Relaxed point defects in SnSSr3 (Pnma)

Each is one defect in a periodic cell, named by the atoms that it adds and removes. Nearby atoms may have rearranged, and its site needn't be the most stable one. Unless it was free, the lattice is the bulk crystal's, which may come from another functional.

One S vacancy (S11Sn12Sr36, charge +2), relaxed in r2SCAN+rVV10:
59
Lattice="-8.25 0 7.6615 0 -11.1004 7.6615 8.25 11.1004 7.6615" pbc="T T T"
Sr 0.247 -2.841 4.601
Sr 2.567 4.956 5.235
Sr 2.677 0.637 5.288
Sr -1.598 -6.208 6.24
Sr -1.629 0.581 6.292
Sr -3.82 -2.784 6.829
Sn 0.662 2.681 7.38
Sn 0.615 -8.367 7.524
S -4.126 -5.539 7.694
S -4.126 -0.001 7.66
S 4.124 5.55 7.661
Sn -0.617 -2.734 7.798
Sr -4.431 2.783 8.492
Sr 3.873 2.776 8.483
Sr -6.622 -0.583 9.029
Sr 1.597 -4.893 9.081
Sr 1.62 -0.605 9.087
Sr 1.612 6.204 9.118
Sr 5.574 10.462 10.032
Sr -2.567 -4.859 10.081
Sr -2.54 -0.564 10.079
Sr 5.683 6.144 10.087
Sr -0.283 2.781 10.62
Sr -0.25 -8.26 10.72
Sn 3.515 -2.787 11.305
Sn -4.845 -2.681 11.289
Sn 3.467 8.318 11.338
S -0.015 -5.505 11.479
S 0.012 0.015 11.474
S 0 5.549 11.492
Sn -3.465 2.786 11.647
Sn -3.406 -8.423 11.694
Sn 4.734 2.786 11.676
Sr 0.349 -2.747 12.325
Sr 0.281 8.318 12.361
Sr -5.711 -10.537 12.901
Sr -5.683 -6.244 12.902
Sr 2.538 0.638 12.906
Sr 2.543 4.935 12.926
Sr -1.544 -6.169 13.915
Sr -1.547 0.625 13.893
Sr 6.628 0.603 13.895
Sr -1.614 4.892 13.862
Sr -3.824 -2.784 14.5
Sr 4.376 -2.778 14.498
Sn 0.618 2.806 15.158
S -4.125 -5.563 15.288
S -4.075 -0.003 15.331
S 4.073 0.002 15.312
Sn -0.619 -2.809 15.486
Sn -0.664 8.415 15.6
Sr 3.822 2.782 16.144
Sr 1.543 6.165 16.729
Sr 1.546 -0.624 16.751
Sr -2.545 -4.939 17.719
Sr -2.538 -0.639 17.737
Sr -0.349 2.746 18.319
S -0.013 -0.016 19.17
S 0.015 5.504 19.166

One S vacancy (S11Sn12Sr36, charge +1, atomic moments summing to 0.2 μB), relaxed in r2SCAN+rVV10:
59
Lattice="-8.25 0 7.6615 0 -11.1004 7.6615 8.25 11.1004 7.6615" pbc="T T T"
Sr 0.258 -2.776 4.587
Sr 2.557 4.938 5.246
Sr 2.608 0.624 5.273
Sr -1.593 -6.187 6.236
Sr -1.608 0.58 6.246
Sr -3.828 -2.78 6.842
Sn 0.642 2.714 7.413
Sn 0.611 -8.349 7.52
S -4.127 -5.544 7.681
S -4.125 -0.001 7.661
S 4.124 5.549 7.661
Sn -0.613 -2.751 7.802
Sr -4.425 2.779 8.48
Sr 3.851 2.774 8.476
Sr 1.593 -4.916 9.085
Sr -6.645 -0.581 9.074
Sr 1.61 -0.609 9.085
Sr 1.605 6.189 9.113
Sr 5.643 10.477 10.047
Sr -2.551 -4.897 10.072
Sr -2.538 -0.586 10.068
Sr 5.692 6.161 10.075
Sr -0.288 2.777 10.63
Sr -0.259 -8.325 10.734
Sn 3.519 -2.783 11.31
Sn -4.807 -2.717 11.293
Sn 3.481 8.325 11.331
S -8.246 -5.563 11.501
S -0.005 -5.538 11.482
S 0.011 0.008 11.476
S 0 5.549 11.492
Sn -3.443 -8.384 11.69
Sn -3.482 2.776 11.65
Sn 4.73 2.78 11.672
Sr 0.338 -2.765 12.308
Sr 0.287 8.322 12.351
Sr -5.712 -10.517 12.915
Sr -5.7 -6.206 12.911
Sr 2.539 0.627 12.916
Sr 2.541 4.936 12.927
Sr -1.563 -6.187 13.897
Sr -1.567 0.621 13.88
Sr 6.64 0.608 13.899
Sr -1.606 4.91 13.87
Sr -3.827 -2.785 14.492
Sr 4.399 -2.776 14.506
Sn 0.609 2.788 15.162
S -4.123 -5.558 15.301
S -4.094 -0.004 15.319
S 4.093 0.002 15.324
Sn -0.61 -2.794 15.481
Sn -0.643 8.385 15.568
Sr 3.826 2.782 16.152
Sr 1.561 6.185 16.745
Sr 1.565 -0.621 16.763
Sr -2.543 -4.939 17.718
Sr -2.54 -0.628 17.727
Sr -0.339 2.764 18.336
S -0.013 -0.009 19.168

One S vacancy (S11Sn12Sr36, charge -1, atomic moments summing to 0.2 μB), relaxed in r2SCAN+rVV10:
59
Lattice="-8.25 0 7.6615 0 -11.1004 7.6615 8.25 11.1004 7.6615" pbc="T T T"
S -0.003 -5.5 3.829
Sr 0.262 -2.69 4.669
Sr 2.561 0.669 5.192
Sr 2.537 4.896 5.268
Sr -1.583 -6.146 6.215
Sr -1.578 0.591 6.206
Sr -3.767 -2.748 6.744
Sn 0.605 -8.306 7.407
Sn 0.626 2.751 7.475
S -4.124 -5.52 7.643
S -4.126 -0.001 7.661
S 4.124 5.549 7.661
Sn -0.606 -2.797 7.914
Sr 3.829 2.776 8.465
Sr -4.485 2.746 8.577
Sr 1.582 -4.956 9.106
Sr -6.673 -0.592 9.115
Sr 1.588 -0.602 9.076
Sr 1.571 6.168 9.086
Sr -2.529 -0.635 10.04
Sr -2.533 -4.946 10.058
Sr 5.712 6.202 10.053
Sr 5.688 10.431 10.129
Sr -0.264 -8.412 10.652
Sr -0.266 2.776 10.675
Sn 3.4 8.264 11.248
Sn -4.762 -2.779 11.336
Sn 3.519 -2.766 11.313
S 0.002 -5.602 11.492
S 0.008 -0.005 11.485
S 0 5.549 11.491
Sn -3.489 -8.325 11.647
Sn -3.4 2.834 11.734
Sn 4.729 2.765 11.669
Sr 0.289 -2.797 12.265
Sr 0.265 8.323 12.306
Sr -5.722 -10.468 12.943
Sr -5.718 -6.157 12.925
Sr 2.53 0.604 12.942
Sr 2.539 4.957 12.91
Sr -1.591 -6.202 13.888
Sr -1.588 0.625 13.871
Sr 6.66 0.6 13.905
Sr -1.572 4.93 13.896
Sr -3.832 -2.788 14.521
Sr 4.42 -2.778 14.517
Sn 0.621 2.771 15.175
S -4.127 -5.582 15.339
S -4.124 0.002 15.302
S 4.123 -0.004 15.342
Sn -0.622 -2.771 15.47
Sn -0.625 8.347 15.506
Sr 3.831 2.786 16.124
Sr 1.587 -0.625 16.772
Sr 1.59 6.2 16.757
Sr -2.54 -4.959 17.735
Sr -2.531 -0.605 17.702
Sr -0.291 2.795 18.379
S -0.009 0.003 19.158

One Sn vacancy (S12Sn11Sr36, charge -2, atomic moments summing to 0.4 μB), relaxed in r2SCAN+rVV10:
59
Lattice="-8.25 0 7.6615 0 -11.1004 7.6615 8.25 11.1004 7.6615" pbc="T T T"
S -0.001 -5.54 3.829
S -0.005 -0.008 3.85
Sr 0.294 -2.772 4.634
Sr 2.582 0.575 5.181
Sr 2.583 4.988 5.178
Sr -1.583 -6.199 6.231
Sr -1.455 0.752 6.394
Sr -3.806 -2.79 6.818
Sn 0.643 -8.344 7.488
S -4.141 -0.042 7.614
S 4.071 0.001 7.656
S 4.059 5.544 7.665
Sn -0.609 -2.866 7.813
Sr -4.332 2.77 8.463
Sr 3.653 2.771 8.498
Sr 1.59 -4.984 9.09
Sr -6.659 -0.598 9.083
Sr 1.576 -0.724 9.153
Sr 1.557 6.263 9.169
Sr -2.483 -0.59 9.988
Sr 5.699 6.127 10.049
Sr -2.544 -4.956 10.088
Sr 5.704 10.522 10.098
Sr -0.397 2.775 10.188
Sr -0.26 -8.32 10.709
Sn -4.749 -2.75 11.279
Sn 3.527 -2.795 11.334
Sn 3.491 8.329 11.297
S -0.006 -5.521 11.523
S -0.004 0.04 11.51
S -0.023 5.509 11.523
Sn -3.479 -8.331 11.692
Sn -3.511 2.784 11.707
Sn 4.839 2.765 11.667
Sr 0.293 -2.745 12.336
Sr 0.268 8.29 12.337
Sr -5.698 -10.499 12.919
Sr -5.7 -6.162 12.916
Sr 2.514 0.696 12.891
Sr 2.51 4.83 12.873
Sr 6.65 0.633 13.885
Sr -1.613 0.695 13.852
Sr -1.628 4.858 13.854
Sr -1.466 -6.296 14.051
Sr -3.805 -2.777 14.473
Sr 4.405 -2.766 14.536
Sn 0.621 2.789 15.22
S -4.147 -5.52 15.279
S 4.114 0.025 15.32
S 4.111 5.533 15.303
Sn -0.63 -2.694 15.504
Sn -0.646 8.338 15.538
Sr 3.809 2.784 16.197
Sr 1.567 6.159 16.73
Sr 1.572 -0.569 16.755
Sr -2.502 -4.964 17.663
Sr -2.545 -0.588 17.706
Sr -0.26 2.768 18.395
S -0.005 -0.031 19.175

One Sn vacancy (S12Sn11Sr36, charge +1, atomic moments summing to 0.2 μB), relaxed in r2SCAN+rVV10:
59
Lattice="-8.25 0 7.6615 0 -11.1004 7.6615 8.25 11.1004 7.6615" pbc="T T T"
S 0.016 0.053 3.877
Sr 0.278 -2.765 4.617
Sr 2.646 0.455 5.149
Sr 2.645 5.084 5.154
Sr -1.613 -6.18 6.204
Sr -1.589 0.671 6.303
Sr -3.85 -2.789 6.851
Sn 0.621 -8.314 7.438
S -4.155 -0.021 7.644
S -4.127 -5.566 7.673
S 4.088 -0.02 7.65
S 4.089 5.569 7.652
Sn -0.616 -2.741 7.83
Sr 3.824 2.779 8.351
Sr -4.384 2.764 8.501
Sr 1.554 -4.963 9.058
Sr -6.681 -0.614 9.076
Sr 1.68 -0.785 9.199
Sr 1.678 6.325 9.196
Sr -2.528 -0.62 10.017
Sr -2.54 -4.945 10.083
Sr 5.699 6.16 10.057
Sr 5.716 10.503 10.077
Sr -0.375 2.769 10.484
Sr -0.304 -8.322 10.585
Sn -4.746 -2.767 11.297
Sn 3.519 -2.804 11.343
Sn 3.509 8.358 11.327
S 0.014 -5.588 11.537
S 0.009 0.022 11.458
S 0.004 5.514 11.462
S 8.239 5.554 11.488
Sn 4.692 2.772 11.579
Sn -3.438 -8.326 11.723
Sn -3.51 2.775 11.767
Sr 0.284 -2.779 12.322
Sr 0.286 8.316 12.331
Sr -5.711 -10.479 12.911
Sr -5.708 -6.177 12.908
Sr 2.518 0.649 12.937
Sr 2.518 4.9 12.934
Sr -1.591 0.631 13.858
Sr 6.641 0.628 13.884
Sr -1.582 4.927 13.879
Sr -1.569 -6.254 13.971
Sr -3.811 -2.802 14.489
Sr 4.435 -2.742 14.532
Sn 0.614 2.765 15.176
S -4.144 -5.552 15.31
S 4.118 0.031 15.338
Sn -0.621 -2.807 15.513
Sn -0.632 8.327 15.522
Sr 3.813 2.783 16.214
Sr 1.567 -0.59 16.752
Sr 1.573 6.174 16.753
Sr -2.533 -4.933 17.696
Sr -2.553 -0.609 17.725
Sr -0.346 2.776 18.345
S -0.019 -0.007 19.156

One Sn vacancy (S12Sn11Sr36, charge -1, atomic moments summing to 0.2 μB), relaxed in r2SCAN+rVV10:
59
Lattice="-8.25 0 7.6615 0 -11.1004 7.6615 8.25 11.1004 7.6615" pbc="T T T"
S -0.009 -5.541 3.837
S 0.003 0.025 3.87
Sr 0.276 -2.769 4.634
Sr 2.621 0.516 5.147
Sr 2.619 5.047 5.155
Sr -1.582 -6.175 6.246
Sr -1.512 0.695 6.38
Sr -3.822 -2.792 6.83
Sn 0.646 -8.337 7.465
S -4.153 -0.04 7.628
S 4.064 -0.006 7.648
S 4.069 5.555 7.658
Sn -0.619 -2.859 7.827
Sr 3.749 2.775 8.428
Sr -4.329 2.771 8.464
Sr 1.575 -4.987 9.081
Sr -6.671 -0.594 9.079
Sr 1.589 -0.751 9.16
Sr 1.578 6.285 9.158
Sr -2.475 -0.604 9.987
Sr 5.7 6.14 10.048
Sr -2.546 -4.953 10.094
Sr 5.704 10.52 10.101
Sr -0.387 2.77 10.195
Sr -0.281 -8.32 10.657
Sn 3.526 -2.8 11.341
Sn -4.749 -2.742 11.29
Sn 3.493 8.332 11.303
S 0 -5.555 11.538
S 0.013 0.048 11.499
S 0.002 5.491 11.505
Sn 4.764 2.768 11.626
Sn -3.479 -8.331 11.695
Sn -3.508 2.784 11.722
Sr 0.28 -2.753 12.329
Sr 0.269 8.293 12.328
Sr -5.712 -10.495 12.925
Sr -5.71 -6.168 12.921
Sr 2.509 0.671 12.927
Sr 2.508 4.864 12.915
Sr 6.657 0.615 13.902
Sr -1.595 0.678 13.854
Sr -1.605 4.872 13.857
Sr -1.503 -6.255 14.046
Sr -3.805 -2.783 14.481
Sr 4.422 -2.757 14.544
Sn 0.62 2.784 15.227
S -4.153 -5.522 15.291
S 4.118 0.024 15.333
S 4.114 5.536 15.321
Sn -0.632 -2.704 15.505
Sn -0.635 8.337 15.533
Sr 3.807 2.784 16.194
Sr 1.563 6.152 16.742
Sr 1.567 -0.564 16.758
Sr -2.49 -4.958 17.663
Sr -2.549 -0.593 17.702
Sr -0.286 2.77 18.396
S -0.017 -0.026 19.174

One Sr vacancy (S12Sn12Sr35, charge -1, atomic moments summing to 0.4 μB), relaxed in r2SCAN+rVV10:
59
Lattice="-8.25 0 7.6615 0 -11.1004 7.6615 8.25 11.1004 7.6615" pbc="T T T"
S -0.017 0.036 3.857
Sr 0.345 -2.743 4.626
Sr 2.531 0.617 5.307
Sr 2.523 4.923 5.303
Sr -1.589 -6.081 6.213
Sr -1.643 0.706 6.258
Sr -3.817 -2.715 6.84
Sn 0.52 -8.321 7.474
Sn 0.662 2.77 7.53
S -4.138 -5.5 7.637
S -4.132 0.031 7.619
S 4.136 5.551 7.692
Sn -0.582 -2.822 7.83
Sr 3.881 2.756 8.455
Sr 1.623 -5.089 9.079
Sr 1.589 -0.659 9.092
Sr -6.618 -0.459 9.084
Sr 1.581 6.157 9.091
Sr -2.599 -0.438 10.035
Sr -2.545 -4.911 10.05
Sr 5.737 6.191 10.058
Sr 5.704 10.514 10.059
Sr -0.4 -8.324 10.656
Sr -0.246 2.765 10.738
Sn 3.524 -2.839 11.33
Sn -4.711 -2.697 11.286
Sn 3.512 8.314 11.29
Sn -3.554 -8.325 11.509
S -0.024 -5.592 11.515
S -8.22 -5.535 11.486
S 0.011 -0.028 11.474
S -0.001 5.56 11.482
Sn 4.748 2.771 11.697
Sn -3.427 2.77 11.841
Sr 0.284 -2.812 12.255
Sr 0.308 8.33 12.285
Sr 2.542 0.558 12.903
Sr 2.549 4.985 12.896
Sr -5.706 -10.396 12.985
Sr -5.7 -6.245 12.979
Sr -1.645 -6.263 13.924
Sr -1.588 0.535 13.886
Sr 6.649 0.562 13.87
Sr -1.587 4.975 13.888
Sr -3.826 -2.823 14.496
Sr 4.417 -2.791 14.529
Sn 0.594 2.767 15.112
S -4.136 -5.565 15.283
S 4.117 -0.018 15.302
S -4.119 -0.047 15.357
Sn -0.585 -2.771 15.478
Sn -0.586 8.372 15.501
Sr 3.851 2.793 16
Sr 1.618 -0.604 16.78
Sr 1.623 6.222 16.778
Sr -2.617 -5.119 17.715
Sr -2.522 -0.69 17.719
Sr -0.296 2.783 18.343
S 0.012 0.005 19.151

One interstitial S atom (S13Sn12Sr36, charge -2), relaxed in r2SCAN+rVV10:
61
Lattice="-8.25 0 7.6615 0 -11.1004 7.6615 8.25 11.1004 7.6615" pbc="T T T"
S 2.083 2.589 2.951
S -0.204 -0.025 3.868
Sr 0.257 -2.737 4.649
Sr 2.571 4.648 5.026
Sr 2.549 0.734 5.11
Sr -1.669 -6.096 6.175
Sr -1.637 0.642 6.254
Sr -3.906 -2.751 6.941
Sn 0.502 -8.296 7.164
Sn 0.624 2.758 7.47
S 4.128 5.536 7.541
S -4.145 0.026 7.708
Sn -0.649 -2.837 7.864
Sr 3.88 2.754 8.334
Sr -4.333 2.79 8.562
Sr 1.609 -0.668 9.031
Sr 1.617 6.116 9.005
Sr 1.517 -5.126 9.093
Sr -6.731 -0.309 9.173
Sr 5.69 6.125 9.973
Sr -2.614 -4.869 10.091
Sr -2.494 -0.558 10.104
Sr 5.639 10.401 10.054
Sr -0.638 -8.332 10.503
Sr -0.042 2.737 10.725
Sn 3.552 -2.84 11.229
Sn -4.8 -2.697 11.281
Sn 3.526 8.246 11.365
S -0.12 -5.571 11.49
S 0.102 -0.092 11.476
S 0.095 5.556 11.456
S 8.187 5.614 11.456
Sn 4.673 2.762 11.585
Sn -3.699 -8.326 11.684
Sn -2.992 2.734 11.897
Sr 0.385 -2.847 12.292
Sr 0.309 8.302 12.273
Sr 2.562 0.58 12.918
Sr 2.571 4.96 12.918
Sr -5.805 -10.495 12.995
Sr -5.807 -6.146 12.959
Sr 6.609 0.583 13.833
Sr -1.6 -6.209 13.892
Sr -1.522 0.593 13.868
Sr -1.51 4.872 13.854
Sr 4.459 -2.822 14.401
Sr -3.832 -2.787 14.48
S -4.136 -5.553 15.325
S 4.106 -0.051 15.308
S -4.132 -0.031 15.253
Sn 0.641 2.746 15.26
S 4.086 5.549 15.353
Sn -0.601 -2.793 15.478
Sn -0.578 8.407 15.474
Sr 3.803 2.758 16.135
Sr 1.583 -0.611 16.759
Sr 1.555 6.199 16.765
Sr -2.465 -5.018 17.716
Sr -2.543 -0.624 17.652
Sr -0.27 2.776 18.47
S -0.035 -0.052 19.123

One interstitial S atom (S13Sn12Sr36, charge -1, atomic moments summing to 0.4 μB), relaxed in r2SCAN+rVV10:
61
Lattice="-8.25 0 7.6615 0 -11.1004 7.6615 8.25 11.1004 7.6615" pbc="T T T"
S 2.348 2.61 3.081
S -0.149 -0.028 3.848
Sr 0.26 -2.758 4.639
Sr 2.541 4.753 5.109
Sr 2.508 0.651 5.187
Sr -1.65 -6.139 6.179
Sr -1.627 0.63 6.227
Sr -3.879 -2.771 6.898
Sn 0.561 -8.311 7.226
Sn 0.616 2.762 7.493
S 4.111 5.541 7.577
S -4.135 0.004 7.679
Sn -0.637 -2.814 7.853
Sr -4.392 2.784 8.405
Sr 3.865 2.759 8.392
Sr 1.598 6.136 9.038
Sr 1.546 -5.06 9.084
Sr 1.602 -0.66 9.066
Sr -6.683 -0.415 9.162
Sr 5.676 6.139 10.005
Sr -2.599 -4.907 10.078
Sr -2.51 -0.603 10.074
Sr 5.651 10.433 10.052
Sr -0.456 -8.341 10.512
Sr -0.133 2.745 10.7
Sn 3.526 -2.843 11.252
Sn -4.791 -2.721 11.279
Sn 3.503 8.274 11.341
S -0.082 -5.569 11.474
S 0.054 -0.062 11.482
S 0.04 5.549 11.465
S 8.198 5.589 11.452
Sn 4.684 2.762 11.61
Sn -3.594 -8.328 11.681
Sn -3.137 2.72 11.859
Sr 0.351 -2.829 12.277
Sr 0.303 8.307 12.284
Sr -5.769 -10.501 12.942
Sr -5.774 -6.155 12.913
Sr 2.539 0.603 12.921
Sr 2.548 4.944 12.912
Sr 6.621 0.597 13.845
Sr -1.598 -6.201 13.864
Sr -1.55 0.549 13.889
Sr -1.555 4.924 13.867
Sr 4.426 -2.801 14.433
Sr -3.845 -2.785 14.472
Sn 0.604 2.756 15.198
S -4.132 -5.545 15.306
S -4.14 -0.028 15.287
S 4.099 -0.025 15.309
S 4.088 5.539 15.338
Sn -0.615 -2.792 15.464
Sn -0.604 8.389 15.478
Sr 3.782 2.763 16.156
Sr 1.553 6.206 16.75
Sr 1.576 -0.634 16.753
Sr -2.487 -4.967 17.69
Sr -2.56 -0.631 17.688
Sr -0.301 2.77 18.421
S -0.032 -0.043 19.122

One interstitial Sn atom (S12Sn13Sr36, charge +2), loosely relaxed in r2SCAN+rVV10:
61
Lattice="-8.25 0 7.6615 0 -11.1004 7.6615 8.25 11.1004 7.6615" pbc="T T T"
S 0.143 0.148 3.801
Sr 0.691 -2.714 4.232
Sn -2.312 -2.612 5.067
Sr 2.608 0.731 5.245
Sr 2.572 4.992 5.248
Sr -1.677 -6.073 6.142
Sr -1.61 0.654 6.126
Sn 0.602 -8.188 7.456
Sn 0.637 2.773 7.48
Sr -4.443 -2.756 7.583
Sn -0.854 -2.78 7.584
S -4.137 0.139 7.684
S 4.157 5.622 7.692
Sr 3.861 2.817 8.486
Sr -4.39 2.892 8.463
Sr 1.555 -4.874 9.004
Sr 1.574 -0.579 8.994
Sr -6.711 -0.256 9.02
Sr 1.582 6.117 9.092
Sr -2.522 -0.393 10.044
Sr -2.551 -5.073 10.091
Sr 5.82 6.25 10.053
Sr 5.827 10.486 10.084
Sr -0.283 -8.232 10.674
Sr -0.237 2.793 10.674
Sn -4.448 -2.705 11.263
Sn 3.475 -2.729 11.258
S 0.038 -0.014 11.435
S -8.175 -5.567 11.481
S 0.033 -5.463 11.466
S 0.013 5.556 11.51
Sn -3.454 2.851 11.643
Sn -3.481 -8.33 11.657
Sn 4.726 2.812 11.686
Sn 3.381 8.244 11.684
Sr 0.135 8.32 12.339
Sr 0.294 -2.739 12.394
Sr -5.702 -10.425 12.944
Sr -5.67 -6.169 12.902
Sr 2.564 0.588 12.91
Sr 2.505 4.894 12.987
Sr -1.597 0.632 13.83
Sr -1.56 -6.152 13.886
Sr 6.66 0.701 13.888
Sr -1.601 4.853 13.867
Sr 4.538 -2.774 14.396
Sr -3.725 -2.725 14.477
Sn 0.607 2.718 15.181
S -4.119 -5.466 15.291
S 4.155 -0.078 15.344
S -4.107 0.035 15.313
S 4.084 5.469 15.387
Sn -0.561 -2.775 15.58
Sn -0.467 8.379 15.581
Sr 3.875 2.701 16.135
Sr 1.565 -0.537 16.72
Sr 1.497 5.876 16.686
Sr -2.541 -4.932 17.718
Sr -2.522 -0.58 17.697
Sr -0.325 2.767 18.4
S 0.035 -0.006 19.18

One interstitial Sn atom (S12Sn13Sr36, charge +4), loosely relaxed in r2SCAN+rVV10:
61
Lattice="-8.25 0 7.6615 0 -11.1004 7.6615 8.25 11.1004 7.6615" pbc="T T T"
S 0 -5.546 3.853
S 0.051 0.015 3.862
Sr 0.358 -2.763 4.7
Sr 2.652 0.493 5.153
Sr 2.502 5.147 5.271
Sr -1.808 0.408 6.079
Sr -1.677 -6.173 6.16
Sr -3.919 -2.765 6.956
Sn 0.476 2.734 7.251
Sn 0.524 -8.313 7.494
S -4.188 0.036 7.735
S 4.124 0.022 7.657
S 4.184 5.631 7.698
Sn -0.647 -2.667 7.85
Sn -0.061 5.311 7.89
Sr 3.87 2.844 8.368
Sr -4.528 2.785 8.568
Sr 1.515 -4.929 9.048
Sr -6.697 -0.597 9.098
Sr 1.613 -0.645 9.139
Sr 2.233 6.343 9.753
Sr -2.461 -4.844 9.885
Sr -2.536 -0.602 10.04
Sr 5.801 10.557 9.966
Sr 5.835 6.316 10.073
Sr -0.334 -8.335 10.665
Sr -0.291 2.855 10.741
Sn 3.454 -2.742 11.253
S -0.054 -5.555 11.419
Sn -4.617 -2.813 11.439
S -0.025 0.047 11.467
Sn 3.669 8.602 11.47
Sn -3.622 -8.492 11.583
Sn 4.636 2.84 11.571
S 0.05 5.595 11.629
Sn -3.537 2.878 11.756
Sr 0.201 -2.776 12.156
Sr 0.371 8.368 12.409
Sr 2.517 0.595 12.899
Sr -5.799 -10.504 12.986
Sr -5.848 -6.292 12.985
Sr 2.435 4.787 13.13
Sr -2.218 -6.162 13.292
Sr -1.692 0.738 13.765
Sr 6.645 0.655 13.854
Sr -1.528 4.951 14.003
Sr 4.53 -2.755 14.404
Sr -3.892 -2.807 14.66
Sn 0.606 2.612 15.156
S 4.147 -0.021 15.252
S 4.103 5.533 15.338
S -4.215 -5.579 15.354
Sn -0.542 8.285 15.541
Sn -0.416 -3.048 15.559
Sr 3.862 2.744 16.105
Sr 1.708 -0.523 16.829
Sr 1.681 6.195 16.887
Sr -2.642 -0.481 17.797
Sr -2.62 -5.052 17.858
Sr -0.357 2.776 18.311
S -0.058 -0.021 19.118

One interstitial Sn atom (S12Sn13Sr36, charge -2), relaxed in r2SCAN+rVV10:
61
Lattice="-8.25 0 7.6615 0 -11.1004 7.6615 8.25 11.1004 7.6615" pbc="T T T"
Sr 0.179 -2.763 3.713
S -0.061 0.099 3.71
Sr 2.464 0.339 5.327
Sr 2.543 4.884 5.272
Sr -1.297 -5.581 6.405
Sr -1.313 0.073 6.425
Sn 1.112 -2.777 6.668
Sr -4.047 -2.737 7.22
Sn 0.6 -8.229 7.469
Sn 0.589 2.662 7.518
S -4.07 0.119 7.651
S 4.131 5.516 7.663
Sr 3.792 2.716 8.425
Sr -4.387 2.838 8.512
Sn -1.003 -2.76 8.625
Sr -6.658 -0.374 9.01
Sr 1.593 6.142 9.086
Sr 1.639 -4.841 9.156
Sr 1.652 -0.705 9.159
Sr 5.639 5.995 10.096
Sr 5.624 10.642 10.111
Sr -2.636 -5.056 10.199
Sr -2.608 -0.44 10.213
Sr -0.383 -8.276 10.677
Sr -0.257 2.753 10.727
Sn -4.769 -2.745 11.083
Sn 3.553 -2.8 11.434
Sn 3.643 8.315 11.438
Sn -3.653 -8.206 11.538
S 0.053 5.545 11.509
S 0.014 -5.602 11.596
S 0.036 0.03 11.586
Sn 4.731 2.712 11.616
Sn -3.503 2.717 11.744
Sr 0.228 -2.79 12.243
Sr 0.386 8.319 12.323
Sr -5.644 -10.387 12.942
Sr 2.562 0.54 12.926
Sr 2.636 4.929 12.893
Sr -5.794 -5.872 12.987
Sr -1.577 -6.306 13.928
Sr 6.686 0.664 13.866
Sr -1.57 4.898 13.874
Sr -1.53 0.622 13.962
Sr -3.85 -2.782 14.441
Sr 4.518 -2.808 14.572
Sn 0.684 2.782 15.144
S 4.168 -0.036 15.306
S 4.201 5.527 15.265
S -4.014 -5.558 15.376
S -4.017 -0.011 15.372
Sn -0.56 -2.754 15.534
Sn -0.506 8.324 15.515
Sr 3.953 2.777 15.958
Sr 1.639 5.938 16.684
Sr 1.643 -0.581 16.784
Sr -2.493 -4.901 17.753
Sr -2.509 -0.65 17.763
Sr -0.257 2.741 18.388
S -0.052 5.482 19.028
S 0.06 -0.019 19.189

One interstitial Sn atom (S12Sn13Sr36, charge +1, atomic moments summing to 0.4 μB), relaxed in r2SCAN+rVV10:
61
Lattice="-8.25 0 7.6615 0 -11.1004 7.6615 8.25 11.1004 7.6615" pbc="T T T"
S 0.152 0.125 3.805
Sr 0.676 -2.737 4.267
Sn -2.349 -2.693 5.01
Sr 2.611 0.722 5.244
Sr 2.576 4.998 5.254
Sr -1.605 0.565 6.146
Sr -1.625 -6.01 6.152
Sn 0.593 -8.199 7.483
Sr -4.43 -2.745 7.536
Sn 0.631 2.776 7.474
Sn -0.833 -2.731 7.622
S -4.151 0.131 7.695
S 4.164 5.615 7.694
Sr 3.849 2.821 8.495
Sr -4.403 2.878 8.46
Sr 1.536 -4.892 8.997
Sr 1.554 -0.564 8.995
Sr -6.728 -0.274 9.013
Sr 1.592 6.139 9.103
Sr -2.512 -0.413 10.039
Sr -2.532 -5.059 10.071
Sr 5.794 6.242 10.112
Sr 5.816 10.489 10.105
Sr -0.275 -8.247 10.709
Sr -0.233 2.798 10.681
Sn -4.447 -2.72 11.274
Sn 3.474 -2.74 11.28
S -8.132 -5.596 11.464
S 0.032 -5.467 11.476
S 0.039 -0.006 11.452
S 0.003 5.56 11.51
Sn -3.454 2.851 11.646
Sn 3.303 8.334 11.553
Sn -3.472 -8.348 11.663
Sn 4.731 2.821 11.688
Sr 0.112 8.34 12.312
Sr 0.285 -2.738 12.396
Sr -5.682 -10.491 12.911
Sr -5.657 -6.192 12.897
Sr 2.569 0.604 12.916
Sr 2.551 4.966 12.94
Sr -1.588 0.63 13.848
Sr -1.564 -6.158 13.887
Sr 6.66 0.72 13.883
Sr -1.583 4.867 13.883
Sr 4.537 -2.769 14.428
Sr -3.736 -2.73 14.489
Sn 0.627 2.727 15.165
S -4.121 -5.476 15.298
S 4.163 -0.061 15.341
S -4.113 0.038 15.316
S 4.096 5.486 15.376
Sn -0.573 -2.763 15.587
Sn -0.465 8.358 15.562
Sr 3.892 2.719 16.122
Sr 1.508 5.883 16.675
Sr 1.585 -0.546 16.751
Sr -2.547 -4.939 17.726
Sr -2.546 -0.565 17.711
Sr -0.325 2.768 18.379
S -0.005 0.016 19.171
